Relaxed structures from a DFT study of N on Si's site in SiGe (F-43m); an ordered alloy

They can include metastable forms, forms that only their symmetry keeps from distorting, and reference structures, such as a clean host or a free molecule. Many lattices were held, and may come from another functional. Learned potentials proposed many of the starting structures, and made any amorphous part.

A supercell with the defect (108 Ge, 1 N and 107 Si atoms, charge -1), relaxed in r2SCAN:
216
Lattice="-0.0001 0 -16.6403 16.6402 0 0.0001 0 -16.6402 0" pbc="T T T"
Ge 5.578 -16.612 -16.611
Ge 8.336 -13.858 -16.637
Ge 2.803 -13.836 -16.61
Ge 5.555 -11.077 -16.637
Si 1.359 -4.043 -15.365
Si 15.367 -1.409 -15.365
Si 12.504 -15.265 -15.266
Si 9.723 -12.475 -15.252
Si 15.266 -12.494 -15.261
Si 1.388 -9.698 -15.257
Si 6.936 -9.688 -15.253
Si 12.488 -9.705 -15.26
Si 4.146 -6.906 -15.268
Si 9.707 -6.924 -15.26
Si 15.262 -6.911 -15.275
Si 6.918 -4.147 -15.262
Si 12.502 -4.15 -15.275
Si 9.714 -1.384 -15.256
Si 1.432 -15.235 -15.235
Si 6.963 -15.234 -15.236
Si 4.178 -12.449 -15.235
Si 4.178 -1.345 -15.237
Ge 8.336 -16.637 -13.858
Ge 0.013 -13.866 -13.864
Ge 5.556 -13.858 -13.857
Ge 11.113 -13.872 -13.872
Ge 2.776 -11.077 -13.858
Ge 8.325 -11.088 -13.868
Ge 13.874 -11.1 -13.877
Ge -0.001 -8.306 -13.879
Ge 5.54 -8.299 -13.873
Ge 11.093 -8.32 -13.874
Ge 2.755 -5.467 -13.945
Ge 8.314 -5.54 -13.876
Ge 13.868 -5.545 -13.875
Ge 0.002 -2.769 -13.866
Ge 5.548 -2.76 -13.866
Ge 11.108 -2.774 -13.878
Ge 13.945 -0.018 -13.944
Ge 2.803 -16.613 -13.837
Si 9.723 -15.251 -12.476
Si 15.265 -15.261 -12.495
Si 4.177 -15.235 -12.451
Si 1.395 -12.477 -12.478
Si 6.941 -12.472 -12.473
Si 12.489 -12.481 -12.482
Si 4.161 -9.688 -12.477
Si 9.709 -9.703 -12.481
Si 15.26 -9.707 -12.492
Si 1.388 -6.889 -12.523
Si 6.931 -6.923 -12.482
Si 12.48 -6.932 -12.49
Si 9.706 -4.152 -12.492
Si 15.254 -4.158 -12.485
Si 4.152 -4.147 -12.495
Si 1.395 -1.377 -12.483
Si 6.935 -1.376 -12.479
Si 12.522 -1.384 -12.521
Ge 5.555 -16.637 -11.078
Ge 2.776 -13.858 -11.078
Ge 8.325 -13.867 -11.088
Ge 13.874 -13.878 -11.1
Ge 0.002 -11.097 -11.097
Ge 5.546 -11.088 -11.089
Ge 11.096 -11.097 -11.096
Ge 2.767 -8.295 -11.108
Ge 8.317 -8.317 -11.097
Ge 13.866 -8.325 -11.104
Ge 0 -5.543 -11.098
Ge 5.537 -5.54 -11.1
Ge 11.088 -5.547 -11.103
Ge 2.773 -2.769 -11.092
Ge 8.317 -2.771 -11.097
Ge 13.87 -2.773 -11.097
Ge 0.005 0 -11.092
Ge 11.117 -0.007 -11.106
Si 1.388 -15.255 -9.699
Si 6.937 -15.251 -9.69
Si 12.489 -15.26 -9.705
Si 4.161 -12.475 -9.691
Si 9.71 -12.481 -9.704
Si 15.261 -12.492 -9.708
Si 1.387 -9.71 -9.714
Si 6.933 -9.703 -9.704
Si 12.481 -9.71 -9.71
Si 4.154 -6.924 -9.706
Si 9.703 -6.932 -9.71
Si 15.253 -6.94 -9.719
Si 1.384 -4.157 -9.706
Si 6.922 -4.152 -9.708
Si 12.473 -4.16 -9.719
Si 4.157 -1.384 -9.699
Si 9.701 -1.386 -9.712
Si 15.256 -1.388 -9.705
Ge 0 -13.88 -8.305
Ge 5.541 -13.872 -8.301
Ge 11.094 -13.876 -8.32
Ge 2.768 -11.106 -8.298
Ge 8.317 -11.096 -8.317
Ge 13.866 -11.106 -8.325
Ge 5.54 -8.32 -8.32
Ge 11.09 -8.323 -8.323
Ge 16.638 -8.332 -8.331
Ge 13.861 -5.554 -8.336
Ge 2.768 -5.545 -8.314
Ge 8.31 -5.547 -8.325
Ge 5.535 -2.774 -8.305
Ge 11.084 -2.776 -8.329
Ge 16.638 -2.776 -8.313
Ge 2.767 -0.007 -8.308
Ge 8.307 -0.007 -8.297
Ge 13.871 -0.006 -8.312
Si 4.148 -15.265 -6.909
Si 9.708 -15.26 -6.925
Si 15.265 -15.275 -6.91
Si 1.39 -12.518 -6.893
Si 6.932 -12.481 -6.924
Si 12.481 -12.491 -6.933
Si 4.154 -9.705 -6.926
Si 9.703 -9.71 -6.932
Si 15.252 -9.719 -6.942
Si 1.374 -6.945 -6.947
Si 6.924 -6.932 -6.933
Si 12.475 -6.938 -6.938
Si 9.695 -4.16 -6.941
Si 15.239 -4.175 -6.945
Si 4.139 -4.15 -6.912
Si 1.381 -1.392 -6.913
Si 6.893 -1.383 -6.891
Si 12.471 -1.399 -6.943
Ge 13.859 -8.339 -5.554
Ge 11.077 -5.554 -5.552
Ge 16.627 -5.568 -5.565
Ge 13.852 -2.787 -5.561
Ge 2.758 -13.941 -5.47
Ge 8.314 -13.878 -5.54
Ge 13.87 -13.876 -5.544
Ge 0.001 -11.098 -5.543
Ge 5.537 -11.1 -5.54
Ge 11.088 -11.106 -5.547
Ge 2.768 -8.314 -5.545
Ge 8.309 -8.325 -5.547
Ge 5.539 -5.545 -5.545
Ge 2.726 -2.802 -5.504
Ge 8.316 -2.773 -5.543
Ge 5.47 -0.018 -5.468
Ge 11.102 -0.006 -5.543
Ge 16.615 -0.048 -5.502
Si 9.706 -12.492 -4.153
Si 15.254 -12.484 -4.159
Si 1.385 -9.705 -4.158
Si 6.922 -9.707 -4.153
Si 12.472 -9.72 -4.161
Si 4.138 -6.911 -4.151
Si 9.694 -6.94 -4.16
Si 15.237 -6.947 -4.176
Si 6.928 -4.158 -4.16
Si 12.469 -4.175 -4.175
Si 9.708 -1.388 -4.157
Si 6.919 -15.261 -4.148
Si 12.504 -15.275 -4.149
Si 4.153 -12.494 -4.148
Si 1.27 -4.143 -4.146
Si 15.276 -1.504 -4.138
Si 1.367 -15.362 -4.047
Si 4.047 -1.409 -4.045
Ge 0.004 -13.867 -2.771
Ge 5.55 -13.866 -2.761
Ge 11.109 -13.88 -2.774
Ge 2.773 -11.093 -2.769
Ge 8.317 -11.098 -2.772
Ge 13.87 -11.098 -2.772
Ge 5.534 -8.306 -2.775
Ge 11.082 -8.332 -2.776
Ge 16.638 -8.314 -2.776
Ge 13.849 -5.568 -2.787
Ge 2.725 -5.504 -2.803
Ge 8.316 -5.543 -2.773
Ge 5.547 -2.77 -2.771
Ge 11.101 -2.776 -2.776
Ge 8.322 -0.001 -2.769
Ge 13.912 -0.048 -2.799
Ge 0.119 -2.671 -2.656
Ge 2.686 -0.086 -2.47
Si 15.269 -4.143 -1.503
Si 15.366 -15.361 -1.408
Si 9.714 -15.255 -1.385
Si 1.396 -12.483 -1.378
Si 6.935 -12.477 -1.378
Si 12.521 -12.519 -1.384
Si 4.157 -9.698 -1.385
Si 9.699 -9.711 -1.386
Si 15.256 -9.705 -1.389
Si 1.379 -6.91 -1.394
Si 6.891 -6.889 -1.385
Si 12.467 -6.945 -1.4
Si 9.708 -4.157 -1.389
Si 4.046 -4.043 -1.413
Si 6.93 -1.377 -1.378
Si 12.501 -1.392 -1.392
Si 4.18 -15.234 -1.341
N 1.872 -0.892 -0.898
Ge 2.679 -2.474 -0.091
Ge 0.299 -0.085 -0.086
Ge 13.944 -13.942 -0.016
Ge 0.004 -11.093 -0.001
Ge 11.116 -11.106 -0.005
Ge 2.765 -8.307 -0.008
Ge 8.306 -8.295 -0.007
Ge 13.869 -8.314 -0.005
Ge 5.468 -5.467 -0.019
Ge 11.1 -5.545 -0.005
Ge 16.611 -5.504 -0.046
Ge 8.321 -2.769 0
Ge 13.909 -2.801 -0.047
Ge 11.106 -0.007 -0.006
